Relaxed point defects in ZrMgN2 (R-3m)

Each is one defect in a periodic cell, named by the atoms that it adds and removes. Nearby atoms may have rearranged, and its site needn't be the most stable one. Unless it was free, the lattice is the bulk crystal's, which may come from another functional.

N in place of one Mg atom (Mg14N31Zr15, charge -3), loosely relaxed in r2SCAN:
60
Lattice="4.8206 -6.4941 -5.1275 3.2138 -7.4219 5.1275 -8.0344 -0.9277 -5.1275" pbc="T T T"
Mg -1.617 -8.33 -7.692
Mg -3.224 -5.588 -7.681
N -1.61 -10.216 -6.368
N 0.017 -7.406 -6.384
N -3.206 -7.422 -6.348
N -4.842 -4.645 -6.35
Zr 0.009 -9.285 -5.188
Zr -3.222 -3.711 -5.158
Zr -1.61 -12.05 -5.099
Zr 3.224 -9.283 -5.103
Zr 1.602 -6.495 -5.12
Zr -6.428 -3.705 -5.086
Zr -3.205 -9.213 -5.003
Zr -4.782 -6.513 -4.955
Zr -1.65 -6.53 -5.017
N -1.369 -8.486 -3.958
N 1.579 -13.906 -3.922
N 0.007 -11.155 -3.894
N 3.204 -11.108 -3.873
N 1.644 -8.336 -3.908
N 4.804 -8.348 -3.871
N -0.03 -5.58 -3.862
N 3.19 -5.566 -3.879
N -3.308 -5.347 -3.942
N -1.614 -2.778 -3.914
N -4.841 -2.742 -3.904
N -2.507 -7.809 -3.522
Mg 3.179 -13.005 -2.553
Mg 1.591 -10.216 -2.593
Mg -1.655 -4.654 -2.55
Mg -4.82 -4.64 -2.555
Mg -3.241 -1.826 -2.609
Mg -1.609 -10.259 -2.533
Mg 4.814 -10.172 -2.51
Mg 0.038 -7.384 -2.535
Mg 3.242 -7.393 -2.548
Mg 1.613 -4.646 -2.498
N -0.073 -9.233 -1.306
N -3.192 -3.721 -1.253
N 4.792 -12.054 -1.191
N 1.605 -12.047 -1.224
N 3.198 -9.285 -1.214
N 1.6 -6.473 -1.224
N -0.012 -3.701 -1.199
N -1.624 -0.914 -1.229
N -3.261 -9.371 -1.128
N -4.909 -6.451 -1.14
N -1.539 -6.417 -1.129
Zr -4.797 -8.335 -0.067
Zr -1.629 -8.33 -0.1
Zr -3.219 -5.596 -0.063
Zr 3.185 -11.117 0.011
Zr 1.611 -8.339 -0.042
Zr -0.003 -5.569 0.048
N -0.047 -7.42 1.23
N 2.974 -7.45 1.19
N 4.796 -10.158 1.283
N 1.616 -4.648 1.295
Mg 3.196 -9.238 2.575
Mg 1.602 -6.503 2.578

N in place of one Mg atom (Mg14N31Zr15, charge +2, atomic moments summing to 0.7 μB), loosely relaxed in r2SCAN:
60
Lattice="4.8206 -6.4941 -5.1275 3.2138 -7.4219 5.1275 -8.0344 -0.9277 -5.1275" pbc="T T T"
Mg -1.6 -8.358 -7.695
Mg -3.203 -5.586 -7.699
N -1.607 -10.227 -6.355
N -0.004 -7.422 -6.364
N -3.208 -7.425 -6.319
N -4.792 -4.691 -6.328
Zr -1.506 -6.598 -5.159
Zr -3.242 -3.626 -5.221
Zr 1.713 -12.022 -5.057
Zr 0.027 -9.312 -5.116
Zr -3.217 -9.235 -5.081
Zr 1.672 -6.489 -5.116
Zr -7.975 -1.036 -5.103
N -1.531 -8.398 -3.978
N 1.606 -13.918 -3.942
N 0.026 -11.182 -3.944
N 3.218 -11.138 -3.889
N 1.645 -8.364 -3.916
N 4.835 -8.337 -3.9
N -0.014 -5.595 -3.892
N 3.255 -5.556 -3.948
N -4.789 -2.803 -3.904
N -1.618 -2.842 -3.931
N -3.355 -5.751 -3.509
Mg 3.245 -13.042 -2.558
Mg 1.64 -10.191 -2.585
Mg -1.65 -10.131 -2.568
Mg 3.222 -7.481 -2.579
Mg -0.038 -7.414 -2.586
N -3.728 -6.532 -2.579
Mg 1.585 -4.655 -2.557
Mg -4.946 -4.436 -2.568
Mg -3.217 -1.875 -2.609
Mg 4.831 -10.215 -2.525
Mg -1.493 -4.618 -2.495
N -4.571 -6.456 -1.628
N -0.032 -9.337 -1.27
N 1.587 -12.104 -1.191
N 4.858 -12.073 -1.216
N -3.217 -9.361 -1.156
N 3.204 -9.314 -1.244
N 1.624 -6.506 -1.246
N -3.166 -3.734 -1.236
N 0.025 -3.72 -1.221
N -1.569 -0.918 -1.235
N -1.509 -6.456 -1.13
Zr -1.64 -8.316 -0.07
Zr 3.135 -5.648 -0.082
Zr 3.158 -11.163 -0.032
Zr 1.623 -8.382 -0.005
Zr 0.014 -5.589 0.048
Zr -1.592 -2.776 -0.046
Zr 1.633 -2.824 -0.007
Zr 6.332 -11.07 0.082
N 3.133 -7.499 1.132
N 4.858 -10.219 1.247
N 0 -7.452 1.23
N 1.65 -4.673 1.252
Mg 1.545 -6.574 2.497
Mg 3.255 -9.242 2.574

N in place of one Mg atom (Mg14N31Zr15, charge -2, atomic moments summing to 0.7 μB), loosely relaxed in r2SCAN:
60
Lattice="4.8206 -6.4941 -5.1275 3.2138 -7.4219 5.1275 -8.0344 -0.9277 -5.1275" pbc="T T T"
Mg -1.637 -8.349 -7.699
Mg -3.216 -5.59 -7.712
N -1.629 -10.206 -6.373
N -0.002 -7.424 -6.386
N -4.837 -4.658 -6.373
N -3.212 -7.43 -6.345
Zr -0.013 -9.3 -5.197
Zr 1.597 -6.494 -5.163
Zr -3.224 -3.735 -5.202
Zr -1.605 -12.062 -5.092
Zr -3.216 -9.256 -5.056
Zr 3.219 -9.292 -5.111
Zr -4.8 -6.529 -5.069
Zr -1.643 -6.523 -5.052
N -1.522 -8.414 -4.012
N -3.214 -5.468 -4.006
N 1.603 -13.919 -3.938
N 0 -11.146 -3.927
N 3.214 -11.116 -3.886
N 1.612 -8.36 -3.937
N 4.798 -8.365 -3.899
N -0.014 -5.582 -3.897
N 3.201 -5.589 -3.899
N -4.829 -2.767 -3.93
N -1.629 -2.783 -3.933
Mg 3.178 -13.003 -2.58
Mg -1.651 -10.172 -2.582
Mg 1.6 -10.238 -2.624
Mg 0.061 -7.452 -2.619
Mg 3.236 -7.411 -2.581
Mg -4.823 -4.711 -2.575
Mg -1.601 -4.539 -2.629
Mg -3.229 -1.854 -2.618
Mg 4.807 -10.196 -2.539
Mg 1.607 -4.663 -2.543
N -2.518 -6.959 -1.685
N 1.592 -12.063 -1.26
N -0.06 -9.247 -1.303
N -3.2 -3.765 -1.292
N -1.625 -0.938 -1.26
N 4.757 -12.074 -1.227
N -3.268 -9.443 -1.166
N 3.196 -9.291 -1.242
N -5.059 -6.484 -1.183
N 1.636 -6.497 -1.24
N -1.39 -6.373 -1.241
N -0.014 -3.727 -1.221
Zr -1.66 -8.418 -0.053
Zr -3.21 -5.62 -0.102
Zr 3.205 -11.123 -0.036
Zr 1.595 -8.35 -0.043
Zr 0.019 -5.563 0.048
Zr 1.594 -2.804 0.009
N 3.125 -7.473 1.141
N 4.765 -10.191 1.245
N -0.026 -7.437 1.206
N 1.619 -4.667 1.266
Mg 3.211 -9.26 2.545
Mg 1.611 -6.499 2.556
Zr 3.218 -7.4 4.994

N in place of one Zr atom (Mg15N31Zr14, charge -1), loosely relaxed in r2SCAN:
60
Lattice="4.8206 -6.4941 -5.1275 3.2138 -7.4219 5.1275 -8.0344 -0.9277 -5.1275" pbc="T T T"
Mg -3.215 -5.661 -7.735
Mg -1.47 -8.22 -7.618
N -1.615 -10.152 -6.392
N -3.244 -7.417 -6.38
N -4.814 -4.647 -6.362
N -0.003 -7.422 -6.324
Zr -6.31 -3.716 -5.314
Zr -3.158 -3.704 -5.163
Zr -0.045 -9.289 -5.119
Zr -4.803 -6.512 -5.062
Zr -1.578 -6.486 -5.102
Zr 1.714 -6.524 -5.127
N 4.812 -7.217 -4.577
N -0.003 -11.152 -3.898
N 3.249 -11.072 -3.886
N -1.576 -8.364 -3.912
N 1.666 -8.367 -3.91
N -3.215 -5.563 -3.918
N -0.038 -5.564 -3.875
N -4.879 -2.778 -3.909
N -1.63 -2.792 -3.92
N 1.752 -13.851 -3.797
N 4.822 -8.146 -3.847
N 3.066 -5.517 -3.797
Mg -1.559 -10.211 -2.612
Mg 1.667 -10.195 -2.585
Mg -1.642 -4.691 -2.58
Mg 1.55 -4.654 -2.574
Mg -4.868 -4.604 -2.575
Mg -3.261 -1.843 -2.601
Mg 3.25 -12.971 -2.537
Mg 4.84 -10.331 -2.497
Mg -3.288 -7.459 -2.489
Mg -0.03 -7.42 -2.541
Mg 3.051 -7.302 -2.48
N -3.087 -9.354 -1.319
N -4.833 -6.343 -1.286
N -3.228 -3.714 -1.264
N -1.732 -1.017 -1.309
N 1.616 -12.057 -1.206
N 4.826 -12.079 -1.22
N 0.031 -9.279 -1.233
N 3.233 -9.27 -1.245
N -1.627 -6.498 -1.23
N 1.572 -6.489 -1.188
N -0.002 -3.678 -1.23
Zr -1.732 -2.837 -0.185
Zr 6.48 -11.264 0.016
Zr 3.235 -11.136 0.043
Zr 4.813 -8.386 -0.034
Zr -1.719 -8.346 0
Zr 1.542 -8.335 0.024
Zr -3.29 -5.695 -0.001
Zr -0.021 -5.541 0.056
N 4.799 -10.188 1.207
N 0.02 -7.411 1.236
N 1.595 -4.582 1.207
N 3.22 -7.408 1.252
Mg 3.214 -9.197 2.614
Mg 1.686 -6.547 2.66

N in place of one Zr atom (Mg15N31Zr14, charge -3, atomic moments summing to 1.4 μB), loosely relaxed in r2SCAN:
60
Lattice="4.8206 -6.4941 -5.1275 3.2138 -7.4219 5.1275 -8.0344 -0.9277 -5.1275" pbc="T T T"
Mg -1.681 -8.319 -7.758
Mg -3.213 -5.699 -7.754
N -3.23 -7.454 -6.384
N -1.611 -10.219 -6.331
N -0.023 -7.45 -6.326
N -4.795 -4.677 -6.337
Zr 0.012 -9.304 -5.174
Zr -3.23 -3.734 -5.174
Zr -4.821 -6.472 -5.106
Zr -1.563 -6.517 -5.12
Zr 1.73 -6.512 -5.096
Zr 1.658 -12.097 -5
N 0.01 -11.174 -3.89
N 3.214 -11.172 -3.869
N -1.593 -8.369 -3.907
N 1.623 -8.37 -3.881
N -3.226 -5.571 -3.922
N -0.063 -5.578 -3.864
N -4.83 -2.791 -3.895
N -1.617 -2.811 -3.907
N 4.823 -8.527 -3.833
N 1.819 -13.864 -3.743
N 3.001 -5.51 -3.738
Mg -1.567 -10.23 -2.554
Mg 1.649 -10.203 -2.551
Mg -3.156 -7.538 -2.578
Mg 0.004 -7.449 -2.557
Mg 3.276 -7.408 -2.626
Mg -4.847 -4.542 -2.609
Mg -3.243 -1.885 -2.568
Mg 3.276 -13.014 -2.516
Mg 4.851 -10.25 -2.546
Mg -1.668 -4.659 -2.532
Mg 1.543 -4.645 -2.512
N -4.834 -6.361 -1.609
N -3.061 -9.378 -1.311
N 0.047 -9.305 -1.25
N -1.763 -1.028 -1.297
N 1.64 -12.067 -1.194
N 4.863 -12.096 -1.207
N 3.223 -9.313 -1.202
N -1.659 -6.515 -1.217
N 1.567 -6.513 -1.191
N -3.246 -3.749 -1.225
N -0.016 -3.708 -1.226
N -4.81 -7.114 -0.572
Zr 1.569 -8.372 -0.01
Zr 4.816 -8.378 -0.029
Zr -1.743 -8.347 0.029
Zr 0.016 -5.577 0.037
Zr -1.56 -2.699 0
Zr 1.544 -2.688 -0.009
Zr 3.189 -11.155 0.057
Zr 6.391 -11.208 0.119
N 4.826 -10.227 1.23
N 3.234 -7.455 1.249
N 0.038 -7.439 1.229
N 1.596 -4.682 1.214
Mg 3.209 -9.194 2.639
Mg 1.566 -6.617 2.558

N in place of one Zr atom (Mg15N31Zr14, charge -5), loosely relaxed in r2SCAN:
60
Lattice="4.8206 -6.4941 -5.1275 3.2138 -7.4219 5.1275 -8.0344 -0.9277 -5.1275" pbc="T T T"
Mg -3.268 -5.669 -7.751
Mg -1.706 -8.355 -7.73
N -1.641 -10.165 -6.364
N -3.252 -7.442 -6.386
N -4.804 -4.686 -6.372
N -0.019 -7.442 -6.32
Zr 0.01 -9.304 -5.2
Zr -3.241 -3.72 -5.19
Zr 1.539 -12.197 -5.119
Zr -1.584 -6.511 -5.129
Zr 1.727 -6.522 -5.129
N -3.236 -5.556 -3.955
N -0.011 -11.178 -3.902
N 3.231 -11.137 -3.893
N -1.599 -8.358 -3.941
N 1.609 -8.367 -3.894
N -0.072 -5.566 -3.883
N -4.87 -2.772 -3.92
N -1.65 -2.787 -3.921
N 4.797 -8.534 -3.835
N 3.023 -5.501 -3.824
N 1.845 -13.812 -3.533
Mg -1.585 -10.264 -2.614
Mg 1.628 -10.23 -2.59
Mg 4.822 -10.233 -2.577
Mg -0.028 -7.441 -2.573
Mg 3.264 -7.403 -2.637
Mg -4.866 -4.588 -2.61
Mg -1.677 -4.636 -2.553
Mg 1.552 -4.636 -2.574
Mg -3.257 -1.856 -2.584
Mg 3.32 -12.942 -2.525
Mg -3.347 -7.481 -2.479
N -3.069 -9.466 -1.426
N -4.929 -6.268 -1.443
N 0.016 -9.295 -1.271
N -1.62 -6.492 -1.252
N -3.259 -3.714 -1.262
N -0.042 -3.708 -1.265
N -1.763 -1.008 -1.302
N 4.809 -12.078 -1.241
N 1.609 -12.041 -1.196
N 3.2 -9.297 -1.21
N 1.569 -6.509 -1.225
Zr 6.505 -11.275 -0.055
Zr 1.509 -2.671 -0.052
Zr 3.205 -11.131 0.043
Zr 4.816 -8.393 0.001
Zr -1.806 -8.338 -0.011
Zr 1.536 -8.347 -0.019
Zr -0.046 -5.564 0.032
Zr 3.171 -5.543 -0.005
Zr -1.568 -2.723 0
N -3.759 -7.679 0.412
N 4.779 -10.206 1.188
N 0.035 -7.413 1.218
N 3.199 -7.429 1.233
N 1.586 -4.662 1.17
Mg 3.189 -9.202 2.621
Mg 1.661 -6.537 2.603

N in place of one Zr atom (Mg15N31Zr14, charge -2, atomic moments summing to 0.7 μB), loosely relaxed in r2SCAN:
60
Lattice="4.8206 -6.4941 -5.1275 3.2138 -7.4219 5.1275 -8.0344 -0.9277 -5.1275" pbc="T T T"
Mg -1.697 -8.317 -7.766
Mg -3.231 -5.68 -7.735
N -3.234 -7.45 -6.369
N -0.028 -7.449 -6.351
N -1.607 -10.229 -6.332
N -4.802 -4.674 -6.319
Zr 0.013 -9.307 -5.177
Zr -3.233 -3.729 -5.163
Zr -4.818 -6.48 -5.087
Zr -1.554 -6.52 -5.133
Zr 1.726 -6.511 -5.088
Zr -6.484 -3.602 -5.144
Zr 1.728 -12.032 -4.938
N 0.01 -11.184 -3.888
N -1.582 -8.369 -3.918
N 1.625 -8.371 -3.88
N -3.224 -5.577 -3.911
N -0.049 -5.58 -3.878
N -4.836 -2.78 -3.899
N -1.617 -2.802 -3.909
N 1.731 -13.841 -3.807
N 3.229 -11.149 -3.848
N 4.828 -8.514 -3.824
N 3.011 -5.508 -3.738
Mg -1.554 -10.228 -2.556
Mg -3.11 -7.544 -2.607
Mg 0.015 -7.445 -2.57
Mg 3.271 -7.397 -2.613
Mg -4.848 -4.54 -2.607
Mg -3.259 -1.884 -2.576
Mg 3.257 -13.022 -2.512
Mg 4.859 -10.25 -2.539
Mg 1.641 -10.176 -2.529
Mg -1.664 -4.657 -2.539
Mg 1.549 -4.64 -2.509
N -4.776 -6.41 -1.493
N -3.045 -9.376 -1.324
N -1.76 -1.013 -1.311
N 1.633 -12.068 -1.198
N 4.873 -12.093 -1.208
N 0.04 -9.295 -1.247
N 3.215 -9.302 -1.196
N -1.657 -6.494 -1.215
N 1.565 -6.504 -1.19
N -3.243 -3.77 -1.23
N -0.007 -3.711 -1.225
N -4.894 -7.322 -0.686
Zr 1.573 -8.373 -0.008
Zr 4.82 -8.374 -0.038
Zr -1.734 -8.335 -0.002
Zr 0.043 -5.572 0.016
Zr -1.525 -2.67 0.012
Zr 3.182 -11.155 0.052
Zr 6.378 -11.197 0.147
N 4.833 -10.228 1.223
N 0.001 -7.44 1.218
N 3.235 -7.449 1.263
N 1.607 -4.704 1.266
Mg 1.486 -6.648 2.521
Mg 3.217 -9.19 2.633

N in place of one Zr atom (Mg15N31Zr14, charge -4, atomic moments summing to 0.7 μB), loosely relaxed in r2SCAN:
60
Lattice="4.8206 -6.4941 -5.1275 3.2138 -7.4219 5.1275 -8.0344 -0.9277 -5.1275" pbc="T T T"
Mg -3.228 -5.714 -7.765
Mg -1.679 -8.325 -7.731
N -3.237 -7.448 -6.374
N -1.609 -10.189 -6.348
N -0.024 -7.456 -6.314
N -4.798 -4.684 -6.342
Zr 0.017 -9.304 -5.168
Zr -3.217 -3.731 -5.187
Zr -1.521 -12.19 -5.122
Zr -4.827 -6.487 -5.112
Zr -1.567 -6.521 -5.114
Zr 1.735 -6.518 -5.076
Zr 1.647 -12.108 -4.99
N 3.226 -11.172 -3.855
N 0.013 -11.145 -3.878
N -1.601 -8.368 -3.898
N 1.63 -8.383 -3.871
N -3.225 -5.567 -3.94
N -0.059 -5.582 -3.861
N -4.833 -2.789 -3.898
N -1.622 -2.805 -3.905
N 4.821 -8.528 -3.821
N 1.842 -13.867 -3.699
N 3.009 -5.542 -3.746
Mg -1.583 -10.252 -2.574
Mg -0.018 -7.454 -2.554
Mg 3.282 -7.41 -2.619
Mg -4.851 -4.532 -2.619
Mg -3.244 -1.882 -2.57
Mg 3.281 -13.016 -2.494
Mg 4.841 -10.251 -2.549
Mg 1.65 -10.208 -2.548
Mg -3.253 -7.506 -2.516
Mg -1.668 -4.659 -2.541
Mg 1.569 -4.635 -2.539
N -4.961 -6.313 -1.644
N -3.061 -9.395 -1.312
N 0.048 -9.303 -1.253
N -1.758 -1.029 -1.303
N 1.634 -12.068 -1.186
N 4.844 -12.113 -1.209
N 3.227 -9.319 -1.2
N -1.654 -6.508 -1.225
N 1.562 -6.518 -1.196
N -3.237 -3.749 -1.231
N -0.019 -3.713 -1.237
N -4.693 -7.023 -0.537
Zr 1.569 -8.37 -0.011
Zr 4.836 -8.411 0.003
Zr -1.766 -8.343 0.032
Zr 0.013 -5.576 0.032
Zr -1.548 -2.692 -0.001
Zr 1.536 -2.691 -0.011
Zr 3.223 -11.152 0.065
N 4.81 -10.223 1.232
N 0.036 -7.44 1.227
N 1.587 -4.673 1.194
N 3.223 -7.456 1.251
Mg 1.561 -6.618 2.547
Mg 3.206 -9.207 2.635

Mg in place of one N atom (Mg16N29Zr15, charge +3), loosely relaxed in r2SCAN:
60
Lattice="4.8206 -6.4941 -5.1275 3.2138 -7.4219 5.1275 -8.0344 -0.9277 -5.1275" pbc="T T T"
Mg -3.196 -7.443 -7.793
Mg -1.146 -8.619 -7.648
N -1.604 -10.215 -6.34
N 0.011 -7.42 -6.333
N -4.827 -4.625 -6.335
Zr 0.006 -9.279 -5.075
Zr 3.216 -9.294 -5.116
Zr -1.541 -6.463 -5.065
Zr 1.625 -6.497 -5.147
Zr -3.213 -3.703 -5.072
N 1.553 -13.947 -3.851
N -0.001 -11.077 -3.912
N 3.209 -11.13 -3.896
N 1.563 -8.378 -3.912
N -1.635 -8.333 -3.914
N 4.842 -8.302 -3.852
N -3.208 -5.598 -3.922
N -0.015 -5.58 -3.905
N -4.756 -2.818 -3.911
N -1.586 -2.788 -3.879
N 3.256 -5.589 -3.828
Mg 3.181 -13.012 -2.553
Mg 4.824 -10.155 -2.552
Mg -3.199 -7.404 -2.608
Mg 1.641 -4.667 -2.554
Mg -0.036 -12.492 -2.527
Mg 1.609 -10.206 -2.545
Mg -1.636 -10.136 -2.54
Mg 2.745 -7.637 -2.51
Mg -0.087 -7.414 -2.531
Mg -4.763 -4.701 -2.547
Mg -1.591 -4.624 -2.539
Mg -3.13 -1.868 -2.542
N 1.611 -12.052 -1.21
N 4.836 -12.068 -1.197
N -3.207 -9.286 -1.245
N -0.011 -9.267 -1.204
N 3.195 -9.274 -1.208
N -4.824 -6.482 -1.243
N -1.619 -6.494 -1.203
N 1.582 -6.494 -1.202
N -3.203 -3.715 -1.207
N 0.001 -3.7 -1.204
N -1.615 -0.928 -1.236
Zr 3.216 -11.127 -0.021
Zr 6.431 -11.136 -0.021
Zr -1.586 -8.346 0.01
Zr -3.2 -5.562 0.002
Zr -0.024 -5.564 0.011
Zr 1.599 -2.78 -0.022
Zr 4.817 -8.42 0.068
Zr 1.589 -8.345 0.075
Zr 3.141 -5.531 0.07
N 4.831 -10.185 1.216
N -0.014 -7.421 1.246
N 3.234 -7.408 1.201
N 1.626 -4.642 1.221
Mg 3.213 -9.329 2.555
Mg 1.561 -6.474 2.557
Zr 3.235 -7.425 4.92

Mg in place of one N atom (Mg16N29Zr15, charge +5), loosely relaxed in r2SCAN:
60
Lattice="4.8206 -6.4941 -5.1275 3.2138 -7.4219 5.1275 -8.0344 -0.9277 -5.1275" pbc="T T T"
Mg -3.24 -7.466 -7.982
Mg -1.125 -8.611 -7.655
N -1.634 -10.191 -6.312
N -0.012 -7.414 -6.307
N -4.814 -4.659 -6.313
Zr 1.612 -12.041 -5.113
Zr -0.004 -9.272 -5.07
Zr 3.209 -9.299 -5.099
Zr 1.64 -6.505 -5.143
Zr -6.432 -3.694 -5.139
Zr -3.201 -3.713 -5.056
Zr -1.479 -6.422 -4.991
N -0.007 -11.072 -3.91
N 3.213 -11.129 -3.885
N 1.55 -8.378 -3.914
N -1.646 -8.322 -3.907
N -3.2 -5.612 -3.914
N -0.008 -5.574 -3.88
N -4.746 -2.829 -3.906
N -1.577 -2.797 -3.87
N 1.53 -13.967 -3.79
N 4.849 -8.307 -3.839
N 3.254 -5.601 -3.816
Mg -3.181 -7.393 -2.612
Mg 3.176 -13.025 -2.541
Mg -0.018 -12.476 -2.531
Mg 1.598 -10.205 -2.547
Mg -1.618 -10.141 -2.52
Mg 4.82 -10.148 -2.531
Mg 2.69 -7.667 -2.493
Mg -0.087 -7.431 -2.503
Mg -4.754 -4.687 -2.531
Mg 1.649 -4.672 -2.504
Mg -1.592 -4.608 -2.514
Mg -3.129 -1.88 -2.533
N 1.613 -12.072 -1.198
N 4.839 -12.067 -1.178
N -3.197 -9.297 -1.242
N -0.01 -9.269 -1.19
N 3.212 -9.255 -1.19
N -4.824 -6.475 -1.237
N -1.621 -6.501 -1.175
N 1.612 -6.487 -1.175
N -3.207 -3.724 -1.192
N 0.004 -3.699 -1.18
N -1.62 -0.932 -1.238
Zr 6.443 -11.153 -0.016
Zr 3.202 -11.129 -0.042
Zr -1.563 -8.361 0.023
Zr -0.055 -5.571 0.02
Zr 4.814 -8.484 0.149
Zr 1.595 -8.352 0.114
Zr 3.081 -5.499 0.149
N 4.828 -10.192 1.247
N 3.241 -7.404 1.218
N -0.017 -7.423 1.259
N 1.629 -4.638 1.265
Mg 3.201 -9.368 2.566
Mg 1.526 -6.467 2.566
Zr 3.242 -7.425 4.825

Mg in place of one N atom (Mg16N29Zr15, charge +4, atomic moments summing to 0.4 μB), loosely relaxed in r2SCAN:
60
Lattice="4.8206 -6.4941 -5.1275 3.2138 -7.4219 5.1275 -8.0344 -0.9277 -5.1275" pbc="T T T"
Mg -3.208 -7.45 -7.913
Mg -1.13 -8.619 -7.662
N -1.621 -10.198 -6.333
N -0.008 -7.414 -6.328
N -4.819 -4.643 -6.329
Zr 1.63 -6.499 -5.151
Zr 1.615 -12.051 -5.121
Zr 0.001 -9.272 -5.077
Zr 3.21 -9.294 -5.112
Zr -3.201 -3.706 -5.071
Zr -1.504 -6.435 -5.022
N -0.006 -11.073 -3.921
N 3.213 -11.129 -3.899
N 1.555 -8.374 -3.921
N -1.643 -8.324 -3.916
N -3.205 -5.603 -3.921
N -0.014 -5.573 -3.897
N -4.748 -2.824 -3.918
N -1.582 -2.792 -3.878
N 1.544 -13.954 -3.829
N 4.847 -8.301 -3.846
N 3.258 -5.596 -3.82
Mg 3.18 -13.019 -2.555
Mg 1.603 -10.202 -2.555
Mg 4.826 -10.152 -2.55
Mg -3.189 -7.395 -2.614
Mg -0.03 -12.478 -2.541
Mg -1.626 -10.136 -2.537
Mg 2.72 -7.649 -2.516
Mg -0.084 -7.423 -2.522
Mg -4.756 -4.692 -2.542
Mg 1.644 -4.669 -2.533
Mg -1.594 -4.613 -2.53
Mg -3.127 -1.873 -2.542
N -3.202 -9.292 -1.254
N 1.611 -12.065 -1.215
N 4.835 -12.067 -1.192
N -0.011 -9.267 -1.204
N 3.209 -9.263 -1.21
N -4.827 -6.478 -1.247
N -1.617 -6.496 -1.194
N 1.602 -6.492 -1.193
N -3.205 -3.717 -1.202
N 0.001 -3.697 -1.195
N -1.618 -0.925 -1.24
Zr 3.205 -11.124 -0.04
Zr 6.434 -11.141 -0.026
Zr -1.579 -8.352 0.011
Zr -0.038 -5.567 0.008
Zr 1.599 -2.767 -0.024
Zr 4.815 -8.459 0.113
Zr 1.598 -8.353 0.084
Zr 3.11 -5.513 0.109
N 4.826 -10.189 1.227
N -0.014 -7.425 1.243
N 3.237 -7.405 1.206
N 1.634 -4.641 1.235
Mg 3.204 -9.35 2.556
Mg 1.539 -6.469 2.555
Zr 3.243 -7.423 4.861

Mg in place of one Zr atom (Mg16N30Zr14, charge -2), relaxed in r2SCAN:
60
Lattice="4.8206 -6.4941 -5.1275 3.2138 -7.4219 5.1275 -8.0344 -0.9277 -5.1275" pbc="T T T"
Mg -1.644 -8.328 -7.724
Mg -3.212 -5.604 -7.726
N -1.611 -10.196 -6.353
N -3.22 -7.421 -6.359
N -0.014 -7.422 -6.353
N -4.815 -4.642 -6.357
Zr 0.009 -9.282 -5.158
Zr -1.57 -12.117 -5.132
Zr -4.828 -6.477 -5.133
Zr -1.588 -6.494 -5.127
Zr 1.68 -6.495 -5.132
Zr -3.224 -3.706 -5.148
N 1.646 -13.896 -3.886
N 0.003 -11.135 -3.903
N 3.222 -11.136 -3.899
N 4.822 -8.391 -3.885
N -1.601 -8.349 -3.912
N 1.612 -8.349 -3.902
N -3.217 -5.561 -3.914
N -0.016 -5.562 -3.896
N 3.177 -5.547 -3.883
N -4.822 -2.779 -3.909
N -1.612 -2.782 -3.912
Mg 3.211 -12.995 -2.57
Mg -1.612 -10.204 -2.567
Mg 1.619 -10.207 -2.577
Mg 4.826 -10.196 -2.571
Mg 0 -7.42 -2.568
Mg 3.248 -7.404 -2.597
Mg -4.827 -4.644 -2.563
Mg -1.622 -4.634 -2.558
Mg 1.61 -4.636 -2.568
Mg -3.213 -1.846 -2.564
Mg -3.25 -7.436 -2.538
N -3.179 -9.293 -1.252
N 1.61 -12.058 -1.223
N 4.82 -12.061 -1.227
N 0.013 -9.278 -1.239
N 3.214 -9.279 -1.22
N -1.615 -6.491 -1.232
N 1.599 -6.491 -1.222
N -4.824 -6.449 -1.25
N -3.224 -3.704 -1.235
N -0.006 -3.704 -1.232
N -1.649 -0.945 -1.249
Zr 3.222 -11.134 0.013
Zr 4.827 -8.363 -0.001
Zr -1.681 -8.346 -0.004
Zr 1.587 -8.347 -0.008
Zr -3.239 -5.606 -0.003
Zr -0.01 -5.56 0.023
Zr -1.583 -2.74 -0.002
Zr 1.567 -2.723 -0.002
N 4.813 -10.198 1.222
N 0.011 -7.418 1.219
N 3.218 -7.419 1.223
N 1.609 -4.644 1.219
Mg 3.21 -9.236 2.593
Mg 1.643 -6.512 2.589
Mg 3.213 -7.419 5.124

Zr in place of one N atom (Mg15N29Zr16, charge +1), loosely relaxed in r2SCAN:
60
Lattice="4.8206 -6.4941 -5.1275 3.2138 -7.4219 5.1275 -8.0344 -0.9277 -5.1275" pbc="T T T"
Zr -3.166 -7.479 -7.932
Mg -1.024 -8.688 -7.5
N -1.514 -10.304 -6.334
N 0.129 -7.455 -6.331
N -4.86 -4.527 -6.318
Zr -1.577 -6.479 -5.157
Zr 1.639 -12.046 -5.1
Zr 3.209 -9.311 -5.1
Zr 1.573 -6.485 -5.08
Zr 0.009 -9.292 -5.026
Zr -3.195 -3.691 -5.035
N -0.003 -11.082 -3.869
N 3.186 -11.118 -3.874
N 1.562 -8.379 -3.878
N -1.637 -8.323 -3.906
N -3.209 -5.593 -3.913
N -0.005 -5.583 -3.876
N -4.749 -2.814 -3.881
N 1.603 -13.949 -3.821
N 4.831 -8.345 -3.817
N 3.272 -5.6 -3.783
N -1.594 -2.786 -3.832
Mg -3.172 -7.388 -2.648
Mg 3.229 -12.995 -2.527
Mg 1.617 -10.22 -2.505
Mg 4.814 -10.194 -2.531
Mg -1.677 -10.112 -2.535
Mg -0.131 -7.394 -2.526
Mg -4.763 -4.747 -2.528
Mg -1.596 -4.651 -2.54
Mg 1.603 -4.654 -2.531
Mg -3.103 -1.854 -2.499
Mg -0.055 -12.411 -2.391
Mg 2.652 -7.681 -2.384
N -3.204 -9.271 -1.256
N -4.818 -6.49 -1.281
N -1.594 -0.949 -1.256
N 4.834 -12.074 -1.192
N 1.618 -11.978 -1.213
N -0.029 -9.259 -1.183
N 3.137 -9.326 -1.198
N -1.66 -6.509 -1.198
N 1.471 -6.519 -1.201
N -3.193 -3.732 -1.183
N -0.007 -3.701 -1.193
Zr 3.223 -11.144 0.025
Zr 6.397 -11.108 0.033
Zr 4.805 -8.371 -0.019
Zr -1.595 -8.344 0.019
Zr 0.007 -5.564 0.041
Zr 3.186 -5.555 0.009
Zr 1.614 -2.813 0.017
Zr 1.571 -8.357 0.1
N 4.829 -10.193 1.237
N 3.24 -7.401 1.202
N 1.593 -4.633 1.23
N -0.006 -7.411 1.277
Mg 3.237 -9.358 2.534
Mg 1.532 -6.436 2.538
Zr 3.206 -7.4 4.745
